Relaxed point defects in TiS2 (R-3m)

Each is one defect in a periodic cell, named by the atoms that it adds and removes. Nearby atoms may have rearranged, and its site needn't be the most stable one. Unless it was free, the lattice is the bulk crystal's, which may come from another functional.

Nb in place of one Ti atom (NbS64Ti31, charge +1), relaxed in r2SCAN+rVV10:
96
Lattice="-13.6407 0 0 -6.8203 -11.8132 0 -6.8203 -3.9377 12.6068" pbc="T T T"
Ti -15.335 -8.854 0.012
Ti -11.941 -8.855 0.011
Ti -18.732 -8.829 -0.001
Ti -8.543 -8.826 0
Ti -13.639 -5.913 0.01
Ti -3.411 -5.909 -0.001
Ti -11.91 -2.986 0.002
Ti -6.823 0 -0.001
Nb -0.008 -0.006 0.002
S -17.055 -9.847 1.407
S -13.641 -9.846 1.411
S -10.23 -9.847 1.405
S -6.825 -9.817 1.429
S -15.349 -6.889 1.411
S -11.937 -6.891 1.41
S -8.528 -6.887 1.41
S -5.117 -6.886 1.408
S -13.645 -3.935 1.404
S -10.23 -3.94 1.411
S -6.821 -3.935 1.402
S -3.418 -3.937 1.407
S -11.913 -0.999 1.433
S -8.522 -0.985 1.409
S -5.119 -0.988 1.409
S -1.731 -0.999 1.431
S -22.163 -12.798 4.895
S -18.752 -12.798 4.896
S -15.342 -12.799 4.897
S -11.932 -12.799 4.897
S -20.457 -9.844 4.895
S -17.047 -9.844 4.896
S -13.637 -9.845 4.897
S -10.227 -9.845 4.896
S -18.753 -6.891 4.896
S -15.343 -6.891 4.896
S -11.932 -6.892 4.896
S -8.521 -6.891 4.897
S -17.048 -3.938 4.897
S -13.637 -3.939 4.896
S -10.226 -3.938 4.897
S -6.817 -3.938 4.898
Ti -18.755 -10.828 6.303
Ti -15.345 -10.828 6.302
Ti -11.935 -10.828 6.302
Ti -8.526 -10.828 6.303
Ti -17.05 -7.875 6.302
Ti -13.64 -7.876 6.302
Ti -10.231 -7.876 6.302
Ti -6.82 -7.875 6.302
Ti -15.345 -4.923 6.302
Ti -11.936 -4.923 6.302
Ti -8.526 -4.923 6.302
Ti -5.115 -4.923 6.302
Ti -13.641 -1.97 6.302
Ti -10.23 -1.969 6.302
Ti -6.82 -1.968 6.302
Ti -3.41 -1.969 6.302
S -20.464 -11.813 7.707
S -17.054 -11.813 7.707
S -13.643 -11.812 7.708
S -10.233 -11.813 7.708
S -18.759 -8.86 7.708
S -15.349 -8.859 7.708
S -11.938 -8.86 7.708
S -8.528 -8.86 7.708
S -17.053 -5.906 7.708
S -13.644 -5.906 7.707
S -10.234 -5.907 7.708
S -6.823 -5.906 7.709
S -15.348 -2.952 7.707
S -11.939 -2.952 7.707
S -8.529 -2.953 7.709
S -5.118 -2.953 7.709
S -25.547 -14.753 11.177
S -22.159 -14.764 11.196
S -18.755 -14.765 11.193
S -15.363 -14.752 11.173
S -23.862 -11.813 11.197
S -20.458 -11.815 11.202
S -17.05 -11.811 11.194
S -13.636 -11.817 11.202
S -22.161 -8.864 11.194
S -18.752 -8.863 11.196
S -15.342 -8.86 11.195
S -11.93 -8.863 11.193
S -20.456 -5.933 11.175
S -17.051 -5.904 11.2
S -13.64 -5.905 11.192
S -10.225 -5.905 11.198
Ti -23.832 -15.748 12.605
Ti -17.05 -9.845 12.604
Ti -13.64 -9.837 12.595
Ti -15.336 -6.894 12.593
Ti -11.942 -6.897 12.591
Ti -8.547 -6.931 12.602
Ti -10.28 -3.937 12.605

Nb in place of one Ti atom (NbS64Ti31, atomic moments summing to 0.8 μB), relaxed in r2SCAN+rVV10:
96
Lattice="-13.6407 0 0 -6.8203 -11.8132 0 -6.8203 -3.9377 12.6068" pbc="T T T"
Ti -11.942 -8.851 0.017
Ti -18.74 -8.842 0.005
Ti -15.343 -8.842 0.014
Ti -8.538 -8.828 0.007
Ti -13.647 -5.904 0.025
Ti -10.229 -5.907 -0.001
Ti -3.411 -5.909 0.001
Ti -6.822 0 0.001
Ti -3.456 -0.009 0.002
Nb -0.004 -0.003 0
S -17.054 -9.847 1.416
S -13.645 -9.848 1.411
S -10.243 -9.843 1.408
S -6.841 -9.808 1.44
S -15.356 -6.886 1.426
S -11.937 -6.887 1.42
S -8.527 -6.876 1.408
S -5.125 -6.88 1.413
S -13.645 -3.929 1.417
S -10.223 -3.94 1.409
S -6.821 -3.939 1.397
S -3.422 -3.934 1.408
S -11.918 -0.994 1.423
S -8.52 -0.991 1.408
S -5.13 -0.996 1.404
S -1.746 -0.983 1.437
S -22.162 -12.796 4.9
S -18.753 -12.795 4.899
S -15.344 -12.796 4.895
S -11.932 -12.795 4.895
S -20.457 -9.844 4.9
S -17.048 -9.843 4.898
S -13.638 -9.843 4.896
S -10.227 -9.844 4.897
S -18.753 -6.891 4.895
S -15.343 -6.89 4.897
S -11.933 -6.89 4.896
S -8.522 -6.891 4.894
S -17.047 -3.936 4.895
S -13.638 -3.936 4.898
S -10.228 -3.936 4.895
S -6.818 -3.936 4.892
Ti -22.166 -10.828 6.308
Ti -18.756 -10.826 6.308
Ti -15.345 -10.828 6.304
Ti -11.934 -10.828 6.305
Ti -17.051 -7.875 6.304
Ti -13.64 -7.876 6.304
Ti -10.229 -7.877 6.304
Ti -6.82 -7.876 6.304
Ti -15.347 -4.923 6.302
Ti -11.936 -4.924 6.303
Ti -8.525 -4.925 6.299
Ti -5.115 -4.923 6.3
Ti -13.642 -1.969 6.307
Ti -10.23 -1.969 6.304
Ti -6.819 -1.969 6.3
Ti -3.41 -1.969 6.304
S -20.463 -11.815 7.715
S -17.052 -11.816 7.712
S -13.643 -11.816 7.709
S -10.234 -11.816 7.713
S -18.758 -8.86 7.714
S -15.347 -8.861 7.711
S -11.938 -8.861 7.711
S -8.528 -8.861 7.712
S -17.054 -5.908 7.71
S -13.643 -5.909 7.711
S -10.233 -5.909 7.709
S -6.823 -5.908 7.707
S -15.349 -2.956 7.713
S -11.937 -2.956 7.712
S -8.527 -2.956 7.708
S -5.118 -2.956 7.707
S -25.533 -14.769 11.171
S -22.149 -14.757 11.204
S -18.761 -14.76 11.199
S -15.361 -14.756 11.184
S -23.858 -11.818 11.199
S -20.459 -11.813 11.21
S -17.055 -11.813 11.2
S -13.634 -11.824 11.19
S -22.154 -8.873 11.194
S -18.753 -8.875 11.201
S -15.343 -8.865 11.188
S -11.924 -8.867 11.181
S -20.436 -5.944 11.168
S -17.036 -5.907 11.2
S -13.635 -5.904 11.196
S -10.225 -5.905 11.192
Ti -23.831 -15.74 12.604
Ti -13.632 -9.847 12.583
Ti -18.736 -6.923 12.604
Ti -15.335 -6.899 12.591
Ti -11.934 -6.91 12.593
Ti -8.538 -6.915 12.601

Nb in place of one Ti atom (NbS32Ti15, atomic moments summing to 0.8 μB), relaxed in HSE06:
48
Lattice="6.8203 -3.9377 -6.3034 0 7.8754 -6.3034 6.8203 3.9377 6.3034" pbc="T T T"
S 6.823 0.019 -7.703
S 5.115 2.966 -7.702
S 8.533 2.966 -7.702
S 3.396 5.912 -7.698
S 6.822 5.918 -7.709
S 10.247 5.912 -7.698
Nb 6.819 -3.934 -6.305
Ti 3.411 1.973 -6.306
Ti 6.821 1.982 -6.323
Ti 1.734 4.902 -6.286
Ti 5.128 4.94 -6.309
Ti 8.525 4.94 -6.31
Ti 11.918 4.901 -6.288
S 6.823 -1.942 -4.897
S 5.119 0.987 -4.919
S 8.526 0.987 -4.918
S 3.423 3.93 -4.906
S 6.822 3.941 -4.92
S 10.222 3.931 -4.907
S 1.738 6.848 -4.873
S 11.908 6.848 -4.872
S 5.118 6.886 -4.92
S 8.528 6.885 -4.921
S 1.738 1.034 -1.436
S 5.118 0.997 -1.388
S 8.527 0.997 -1.388
S 11.907 1.034 -1.437
S 6.823 3.942 -1.385
S 3.423 3.953 -1.399
S 10.223 3.952 -1.399
S 5.12 6.896 -1.39
S 8.527 6.896 -1.391
S 6.822 9.826 -1.407
Ti 3.382 0.005 -0.003
Ti 6.822 0.004 -0.002
Ti 10.262 0.005 -0.002
Ti 5.125 2.941 0.003
Ti 8.521 2.941 0.004
Ti 1.73 2.977 -0.02
Ti 11.917 2.978 -0.019
Ti 3.41 5.909 -0.001
Ti 6.822 5.902 0.015
S 3.397 1.97 1.392
S 6.822 1.965 1.403
S 10.248 1.97 1.393
S 5.114 4.917 1.394
S 8.532 4.917 1.394
S 6.822 7.864 1.397

Ta in place of one Ti atom (S64TaTi31, charge +1), relaxed in r2SCAN+rVV10:
96
Lattice="-13.6407 0 0 -6.8203 -11.8132 0 -6.8203 -3.9377 12.6068" pbc="T T T"
Ti -15.336 -8.854 0.014
Ti -11.942 -8.855 0.012
Ti -18.731 -8.823 0.002
Ti -8.546 -8.822 0.001
Ti -13.639 -5.913 0.01
Ti -10.229 -5.907 -0.001
Ti -3.41 -5.908 0
Ti -11.909 -2.989 0.002
Ti -10.186 0.001 0
Ti -6.822 0 0
Ti -3.461 0 -0.001
Ta -0.004 -0.004 0
S -17.054 -9.845 1.406
S -13.641 -9.846 1.411
S -10.232 -9.846 1.405
S -6.824 -9.832 1.423
S -15.349 -6.888 1.411
S -11.937 -6.89 1.41
S -8.528 -6.888 1.412
S -5.117 -6.887 1.411
S -13.645 -3.935 1.403
S -10.231 -3.939 1.412
S -6.822 -3.935 1.403
S -3.416 -3.936 1.409
S -11.926 -0.992 1.428
S -8.523 -0.984 1.411
S -5.118 -0.986 1.41
S -1.718 -0.991 1.424
S -22.163 -12.799 4.897
S -18.752 -12.798 4.898
S -15.342 -12.799 4.897
S -11.932 -12.799 4.897
S -20.457 -9.845 4.897
S -17.047 -9.845 4.897
S -13.637 -9.845 4.897
S -10.227 -9.845 4.897
S -18.753 -6.891 4.897
S -15.343 -6.892 4.897
S -11.932 -6.892 4.897
S -8.522 -6.891 4.897
S -17.048 -3.938 4.897
S -13.637 -3.938 4.897
S -10.227 -3.938 4.897
S -6.817 -3.938 4.897
Ti -18.755 -10.828 6.304
Ti -15.345 -10.828 6.304
Ti -11.935 -10.828 6.303
Ti -8.525 -10.829 6.304
Ti -17.05 -7.876 6.303
Ti -13.641 -7.876 6.303
Ti -10.231 -7.876 6.303
Ti -6.82 -7.875 6.303
Ti -15.345 -4.922 6.303
Ti -11.936 -4.923 6.303
Ti -8.526 -4.923 6.302
Ti -5.115 -4.922 6.302
Ti -13.641 -1.969 6.304
Ti -10.23 -1.969 6.303
Ti -6.82 -1.969 6.303
Ti -3.41 -1.969 6.303
S -20.464 -11.813 7.709
S -17.054 -11.813 7.709
S -13.643 -11.812 7.71
S -10.233 -11.813 7.709
S -18.759 -8.859 7.709
S -15.349 -8.859 7.709
S -11.939 -8.859 7.709
S -8.528 -8.86 7.709
S -17.054 -5.906 7.709
S -13.644 -5.906 7.709
S -10.234 -5.906 7.709
S -6.824 -5.906 7.709
S -15.349 -2.952 7.709
S -11.939 -2.953 7.709
S -8.529 -2.953 7.709
S -5.118 -2.952 7.709
S -25.56 -14.76 11.184
S -22.161 -14.765 11.196
S -18.754 -14.766 11.194
S -15.352 -14.759 11.18
S -23.864 -11.814 11.197
S -20.457 -11.815 11.203
S -17.049 -11.812 11.195
S -13.635 -11.816 11.204
S -22.162 -8.863 11.194
S -18.751 -8.862 11.196
S -15.342 -8.861 11.196
S -11.93 -8.863 11.195
S -20.455 -5.919 11.182
S -17.049 -5.905 11.202
S -13.639 -5.905 11.194
S -10.227 -5.906 11.2
Ti -13.64 -9.836 12.596
Ti -15.336 -6.895 12.594
Ti -11.942 -6.897 12.592
Ti -8.548 -6.933 12.603

Ta in place of one Ti atom (S32TaTi15, atomic moments summing to 0.8 μB), relaxed in HSE06:
48
Lattice="6.8203 -3.9377 -6.3034 0 7.8754 -6.3034 6.8203 3.9377 6.3034" pbc="T T T"
S 6.823 0.011 -7.689
S 5.118 2.965 -7.694
S 8.53 2.964 -7.695
S 3.41 5.915 -7.703
S 6.821 5.917 -7.712
S 10.233 5.915 -7.703
Ti 3.411 1.973 -6.306
Ti 6.822 1.979 -6.319
Ti 1.738 4.908 -6.302
Ti 5.133 4.941 -6.314
Ti 8.523 4.94 -6.315
Ti 11.917 4.907 -6.304
S 6.823 -1.958 -4.89
S 5.116 0.983 -4.918
S 8.53 0.983 -4.917
S 3.414 3.934 -4.913
S 6.822 3.937 -4.921
S 10.23 3.934 -4.914
S 1.718 6.87 -4.884
S 5.12 6.88 -4.901
S 8.528 6.88 -4.903
S 11.929 6.87 -4.882
S 1.718 1.012 -1.425
S 5.119 1.003 -1.406
S 8.527 1.003 -1.405
S 11.928 1.013 -1.427
S 3.415 3.95 -1.391
S 6.822 3.946 -1.384
S 10.231 3.95 -1.392
S 5.117 6.9 -1.39
S 8.531 6.9 -1.391
S 6.822 9.842 -1.415
Ti 3.449 0.004 -0.003
Ti 6.82 0.004 -0.001
Ti 10.193 0.005 -0.002
Ta 13.638 0.003 -0.002
Ti 5.127 2.941 0.008
Ti 8.517 2.942 0.008
Ti 1.731 2.972 -0.003
Ti 11.913 2.973 -0.004
Ti 3.41 5.91 -0.001
Ti 6.823 5.905 0.012
S 3.411 1.967 1.397
S 6.823 1.966 1.406
S 10.234 1.968 1.397
S 5.117 4.918 1.387
S 8.529 4.918 1.388
S 6.821 7.872 1.383

Cl in place of one S atom (ClS63Ti32, charge +1), relaxed in r2SCAN+rVV10:
96
Lattice="-13.6407 0 0 -6.8203 -11.8132 0 -6.8203 -3.9377 12.6068" pbc="T T T"
S -17.054 -9.847 1.396
S -13.643 -9.847 1.394
S -10.232 -9.847 1.395
S -6.823 -9.845 1.395
S -15.349 -6.892 1.395
S -11.938 -6.893 1.394
S -8.528 -6.893 1.393
S -5.118 -6.893 1.393
S -13.643 -3.94 1.396
S -10.232 -3.941 1.394
S -6.823 -3.94 1.394
S -3.413 -3.941 1.393
S -11.937 -0.987 1.396
S -8.527 -0.987 1.393
S -5.118 -0.987 1.393
S -1.709 -0.987 1.393
S -22.156 -12.795 4.876
S -18.762 -12.789 4.885
S -15.336 -12.789 4.881
S -11.941 -12.79 4.878
S -20.454 -9.86 4.889
S -17.003 -9.819 4.854
S -13.638 -9.841 4.889
S -10.267 -9.821 4.854
S -18.742 -6.891 4.883
S -15.34 -6.895 4.89
S -11.933 -6.892 4.89
S -8.529 -6.889 4.883
S -17.046 -3.951 4.877
S -13.636 -3.984 4.853
S -10.226 -3.948 4.88
S -6.816 -3.939 4.869
Ti -18.634 -10.763 6.191
Ti -8.637 -10.771 6.185
Ti -13.639 -2.1 6.188
Ti -15.307 -10.839 6.318
Ti -11.971 -10.842 6.312
Ti -13.635 -7.875 6.321
Ti -6.819 -7.88 6.269
Ti -17.038 -7.839 6.317
Ti -10.236 -7.838 6.319
Ti -15.373 -4.949 6.309
Ti -11.903 -4.949 6.315
Ti -8.509 -4.916 6.283
Ti -5.126 -4.919 6.279
Ti -10.229 -1.972 6.264
Ti -6.819 -1.985 6.279
Ti -3.408 -1.972 6.26
Cl -20.463 -11.818 7.688
S -17.062 -11.805 7.676
S -13.639 -11.829 7.72
S -10.217 -11.807 7.671
S -18.749 -8.878 7.677
S -15.344 -8.861 7.71
S -11.935 -8.865 7.709
S -8.536 -8.881 7.672
S -17.06 -5.9 7.72
S -13.642 -5.907 7.705
S -10.219 -5.902 7.723
S -6.819 -5.915 7.689
S -15.331 -2.95 7.671
S -11.954 -2.956 7.671
S -8.529 -2.953 7.688
S -5.113 -2.954 7.685
S -25.574 -14.767 11.188
S -22.164 -14.765 11.186
S -18.754 -14.765 11.185
S -15.342 -14.766 11.189
S -23.868 -11.813 11.186
S -20.459 -11.812 11.193
S -17.049 -11.813 11.186
S -13.638 -11.813 11.189
S -22.163 -8.859 11.185
S -18.754 -8.858 11.187
S -15.343 -8.859 11.187
S -11.933 -8.859 11.187
S -20.458 -5.905 11.189
S -17.049 -5.905 11.19
S -13.638 -5.907 11.187
S -10.227 -5.906 11.189
Ti -22.167 -12.798 12.596
Ti -18.756 -12.799 12.596
Ti -15.348 -12.799 12.594
Ti -11.935 -12.799 12.594
Ti -20.462 -9.845 12.595
Ti -17.051 -9.846 12.593
Ti -13.642 -9.845 12.595
Ti -10.231 -9.846 12.593
Ti -18.757 -6.893 12.595
Ti -15.346 -6.893 12.594
Ti -11.937 -6.892 12.594
Ti -8.525 -6.894 12.594
Ti -17.051 -3.938 12.595
Ti -13.641 -3.939 12.592
Ti -10.232 -3.937 12.594
Ti -6.82 -3.939 12.596

Cl in place of one S atom (ClS31Ti16, charge +1), relaxed in HSE06:
48
Lattice="6.8203 -3.9377 -6.3034 0 7.8754 -6.3034 6.8203 3.9377 6.3034" pbc="T T T"
Ti 6.818 3.946 -12.573
S 6.822 -0.019 -7.719
S 5.125 2.964 -7.696
S 8.518 2.964 -7.697
S 3.387 5.924 -7.718
S 6.822 5.891 -7.688
S 10.255 5.924 -7.719
Ti 6.825 1.847 -6.382
Ti 5.011 4.979 -6.393
Ti 8.639 4.985 -6.386
S 6.821 -1.973 -4.899
S 5.134 0.979 -4.93
S 8.511 0.98 -4.933
S 3.429 3.942 -4.932
Cl 6.82 3.925 -4.901
S 10.214 3.941 -4.932
S 1.708 6.879 -4.896
S 5.107 6.87 -4.926
S 8.539 6.87 -4.926
S 11.938 6.881 -4.898
S 1.708 0.987 -1.381
S 5.111 0.991 -1.392
S 8.532 0.993 -1.393
S 11.938 0.986 -1.381
S 3.41 3.93 -1.398
S 6.821 3.943 -1.402
S 10.234 3.932 -1.397
S 5.126 6.898 -1.394
S 8.518 6.897 -1.393
S 6.821 9.85 -1.386
Ti 3.402 0.029 0.036
Ti 6.813 0.002 -0.015
Ti 10.234 0.031 0.029
Ti 1.733 2.929 0.018
Ti 11.913 2.934 0.019
Ti 5.13 2.96 -0.009
Ti 8.517 2.958 -0.011
Ti 3.41 5.908 -0.029
Ti 6.82 5.893 0.004
Ti 10.229 5.907 -0.021
Ti 5.154 8.851 0.015
Ti 8.494 8.85 0.014
S 3.414 1.969 1.414
S 6.821 1.956 1.388
S 10.228 1.968 1.412
S 5.11 4.918 1.386
S 8.531 4.918 1.388
S 6.821 7.864 1.412

Cl in place of one S atom (ClS31Ti16, atomic moments summing to 0.8 μB), loosely relaxed in HSE06:
48
Lattice="6.8203 -3.9377 -6.3034 0 7.8754 -6.3034 6.8203 3.9377 6.3034" pbc="T T T"
Ti 6.821 3.936 -12.587
S 6.822 -0.026 -7.725
S 5.128 2.963 -7.704
S 8.519 2.962 -7.705
S 3.388 5.922 -7.732
S 6.822 5.885 -7.693
S 10.258 5.923 -7.733
Ti 6.821 1.844 -6.395
Ti 4.992 4.976 -6.384
Ti 8.655 4.976 -6.385
S 6.822 -1.983 -4.91
S 5.134 0.97 -4.946
S 8.513 0.97 -4.945
S 3.424 3.931 -4.931
Cl 6.822 3.921 -4.909
S 10.222 3.931 -4.932
S 1.707 6.872 -4.906
S 5.108 6.863 -4.933
S 8.539 6.863 -4.933
S 11.939 6.873 -4.907
S 1.708 0.982 -1.397
S 5.112 0.988 -1.406
S 8.535 0.988 -1.405
S 11.939 0.982 -1.397
S 3.414 3.928 -1.403
S 6.822 3.937 -1.407
S 10.23 3.928 -1.403
S 5.128 6.891 -1.409
S 8.519 6.892 -1.41
S 6.823 9.849 -1.402
Ti 3.401 0.019 0.016
Ti 6.82 -0.014 -0.038
Ti 10.241 0.019 0.016
Ti 1.736 2.922 0.009
Ti 5.135 2.946 -0.007
Ti 8.513 2.946 -0.007
Ti 11.912 2.921 0.008
Ti 3.414 5.904 -0.039
Ti 6.822 5.89 -0.01
Ti 10.228 5.904 -0.04
Ti 5.159 8.845 0.004
Ti 8.489 8.845 0.005
S 6.822 1.944 1.385
S 3.415 1.956 1.406
S 10.229 1.956 1.406
S 5.113 4.91 1.378
S 8.534 4.91 1.378
S 6.822 7.852 1.407

F in place of one S atom (FS63Ti32, charge +1), relaxed in r2SCAN+rVV10:
96
Lattice="-13.6407 0 0 -6.8203 -11.8132 0 -6.8203 -3.9377 12.6068" pbc="T T T"
S -17.051 -9.846 1.379
S -13.643 -9.843 1.376
S -10.236 -9.847 1.376
S -6.824 -9.85 1.378
S -15.344 -6.898 1.378
S -11.944 -6.899 1.376
S -8.531 -6.897 1.387
S -5.116 -6.897 1.387
S -13.644 -3.946 1.378
S -10.236 -3.943 1.387
S -6.823 -3.941 1.392
S -3.41 -3.943 1.387
S -11.94 -0.987 1.379
S -8.529 -0.986 1.387
S -5.118 -0.985 1.386
S -1.708 -0.987 1.377
S -22.191 -12.816 4.804
S -18.724 -12.812 4.809
S -20.456 -9.819 4.812
S -15.328 -12.782 4.889
S -11.948 -12.784 4.888
S -17.032 -9.838 4.865
S -13.638 -9.842 4.916
S -10.245 -9.836 4.86
S -18.73 -6.891 4.89
S -15.338 -6.9 4.916
S -11.935 -6.897 4.914
S -8.541 -6.889 4.891
S -17.042 -3.964 4.886
S -13.636 -3.964 4.854
S -10.231 -3.962 4.889
S -6.816 -3.94 4.884
Ti -13.638 -2.044 6.148
Ti -18.698 -10.8 6.173
Ti -8.582 -10.802 6.162
Ti -6.819 -7.893 6.245
Ti -10.24 -1.968 6.244
Ti -3.393 -1.966 6.241
Ti -15.324 -10.846 6.33
Ti -11.955 -10.846 6.326
Ti -17.051 -7.855 6.331
Ti -13.636 -7.878 6.348
Ti -10.226 -7.852 6.334
Ti -15.368 -4.937 6.324
Ti -11.907 -4.937 6.332
Ti -8.507 -4.916 6.3
Ti -5.125 -4.919 6.299
Ti -6.818 -1.985 6.3
F -20.46 -11.812 7.012
S -17.122 -11.81 7.667
S -13.638 -11.826 7.731
S -10.158 -11.811 7.663
S -18.782 -8.931 7.668
S -15.357 -8.872 7.726
S -11.922 -8.874 7.727
S -8.504 -8.936 7.661
S -17.055 -5.905 7.73
S -13.641 -5.896 7.723
S -10.223 -5.906 7.732
S -6.819 -5.933 7.688
S -5.1 -2.95 7.684
S -15.3 -2.901 7.659
S -11.986 -2.904 7.657
S -8.543 -2.948 7.688
S -25.573 -14.767 11.174
S -22.164 -14.771 11.173
S -18.755 -14.771 11.172
S -15.344 -14.767 11.173
S -23.872 -11.811 11.173
S -20.46 -11.813 11.155
S -17.046 -11.811 11.173
S -13.638 -11.811 11.182
S -22.167 -8.859 11.173
S -18.75 -8.859 11.174
S -15.341 -8.86 11.185
S -11.936 -8.86 11.186
S -20.458 -5.909 11.175
S -17.046 -5.909 11.182
S -13.639 -5.911 11.184
S -10.231 -5.909 11.181
Ti -22.166 -12.799 12.573
Ti -18.758 -12.799 12.572
Ti -15.348 -12.801 12.582
Ti -11.935 -12.801 12.583
Ti -20.462 -9.848 12.572
Ti -17.053 -9.848 12.585
Ti -13.642 -9.847 12.593
Ti -10.231 -9.848 12.586
Ti -18.758 -6.894 12.584
Ti -15.347 -6.893 12.592
Ti -11.937 -6.893 12.592
Ti -8.526 -6.895 12.583
Ti -17.051 -3.938 12.583
Ti -13.642 -3.94 12.583
Ti -10.232 -3.939 12.582
Ti -6.821 -3.94 12.578

F in place of one S atom (FS31Ti16, charge +1), relaxed in HSE06:
48
Lattice="6.8203 -3.9377 -6.3034 0 7.8754 -6.3034 6.8203 3.9377 6.3034" pbc="T T T"
Ti 6.817 3.944 -12.553
S 6.821 -0.004 -7.699
S 5.093 2.949 -7.74
S 8.551 2.947 -7.739
S 3.415 5.909 -7.688
S 6.821 5.932 -7.735
S 10.226 5.909 -7.687
Ti 6.823 1.895 -6.41
Ti 5.065 4.953 -6.383
Ti 8.579 4.955 -6.378
Ti 8.554 -0.995 -6.25
Ti 1.692 4.91 -6.266
Ti 11.954 4.91 -6.265
Ti 5.092 -0.993 -6.248
Ti 3.41 7.896 -6.236
Ti 10.225 7.898 -6.24
F 6.823 3.94 -5.533
S 6.821 -1.963 -4.876
S 5.165 1.028 -4.928
S 8.479 1.029 -4.929
S 3.48 3.936 -4.92
S 10.164 3.935 -4.921
S 5.139 6.826 -4.919
S 8.507 6.827 -4.921
S 1.716 6.873 -4.874
S 11.928 6.875 -4.876
S 5.097 0.994 -1.373
S 8.547 0.994 -1.373
S 3.407 3.921 -1.377
S 6.821 3.943 -1.399
S 10.236 3.922 -1.375
S 5.132 6.904 -1.373
S 8.512 6.903 -1.374
S 6.821 9.848 -1.353
S 1.707 0.986 -1.347
S 11.939 0.986 -1.347
Ti 6.815 -0.002 -0.037
Ti 5.138 2.967 0.015
Ti 8.508 2.966 0.015
Ti 3.401 5.909 -0.034
Ti 6.821 5.893 0.033
Ti 10.241 5.909 -0.032
S 6.82 1.946 1.4
S 3.417 1.969 1.438
S 10.224 1.969 1.437
S 5.102 4.922 1.403
S 8.542 4.923 1.403
S 6.821 7.863 1.431

F in place of one S atom (FS31Ti16, atomic moments summing to 0.8 μB), relaxed in HSE06:
48
Lattice="6.8203 -3.9377 -6.3034 0 7.8754 -6.3034 6.8203 3.9377 6.3034" pbc="T T T"
Ti 6.818 3.954 -12.552
S 6.821 0.001 -7.703
S 5.096 2.951 -7.738
S 8.548 2.95 -7.738
S 3.414 5.911 -7.688
S 6.821 5.931 -7.731
S 10.228 5.911 -7.687
Ti 6.823 1.892 -6.405
Ti 5.061 4.957 -6.382
Ti 8.583 4.958 -6.38
Ti 5.093 -0.997 -6.255
Ti 1.689 4.914 -6.265
Ti 11.956 4.914 -6.266
Ti 3.411 7.905 -6.24
Ti 10.227 7.906 -6.242
F 6.822 3.937 -5.525
S 6.821 -1.967 -4.868
S 5.164 1.025 -4.925
S 8.48 1.025 -4.925
S 3.48 3.935 -4.923
S 10.164 3.934 -4.923
S 5.137 6.823 -4.919
S 8.508 6.823 -4.919
S 1.715 6.873 -4.875
S 11.928 6.874 -4.876
S 1.707 0.989 -1.355
S 5.101 0.997 -1.379
S 8.543 0.997 -1.379
S 11.937 0.989 -1.355
S 3.411 3.925 -1.382
S 6.821 3.945 -1.4
S 10.232 3.926 -1.382
S 5.131 6.905 -1.37
S 8.513 6.905 -1.37
S 6.821 9.851 -1.352
Ti 6.818 0.004 -0.032
Ti 1.731 2.94 0.047
Ti 5.136 2.96 0.018
Ti 8.51 2.96 0.018
Ti 3.397 5.9 -0.035
Ti 6.822 5.883 0.03
Ti 10.245 5.901 -0.033
S 6.821 1.942 1.41
S 3.414 1.964 1.443
S 10.228 1.964 1.443
S 5.101 4.92 1.405
S 8.542 4.921 1.406
S 6.821 7.86 1.427

P in place of one Ti atom (PS32Ti15, charge +1), loosely relaxed in r2SCAN+rVV10:
48
Lattice="6.8203 -3.9377 -6.3034 0 7.8754 -6.3034 6.8203 3.9377 6.3034" pbc="T T T"
S 6.825 0.017 -7.719
S 5.107 2.956 -7.721
S 8.541 2.956 -7.721
S 3.424 5.907 -7.703
S 6.821 5.92 -7.717
S 10.22 5.907 -7.706
P 6.822 -3.933 -6.301
Ti 3.412 1.972 -6.303
Ti 6.819 1.974 -6.339
Ti 10.229 1.973 -6.304
Ti 1.745 4.894 -6.286
Ti 5.134 4.92 -6.324
Ti 8.528 4.92 -6.326
S 6.821 -2.117 -5.001
S 1.586 6.97 -4.976
S 12.057 6.968 -4.984
S 5.127 0.961 -4.901
S 8.518 0.963 -4.899
S 3.408 3.94 -4.881
S 6.822 3.929 -4.914
S 10.237 3.944 -4.888
S 5.106 6.892 -4.89
S 8.545 6.891 -4.89
S 5.102 0.992 -1.415
S 8.539 0.992 -1.42
S 3.408 3.939 -1.418
S 10.236 3.943 -1.424
S 6.822 3.954 -1.392
S 5.128 6.917 -1.41
S 8.521 6.92 -1.404
S 1.588 0.914 -1.328
S 12.058 0.913 -1.332
S 6.824 10.003 -1.304
Ti 3.462 0.005 0
Ti 6.823 0.003 0
Ti 10.18 0.006 -0.006
Ti 1.731 2.987 -0.015
Ti 5.122 2.963 0.02
Ti 8.514 2.961 0.016
Ti 11.905 2.987 -0.025
Ti 6.822 5.91 0.034
Ti 5.1 8.827 0.005
S 3.426 1.977 1.4
S 6.824 1.964 1.413
S 10.222 1.977 1.393
S 5.104 4.927 1.415
S 8.539 4.926 1.414
S 6.821 7.866 1.412
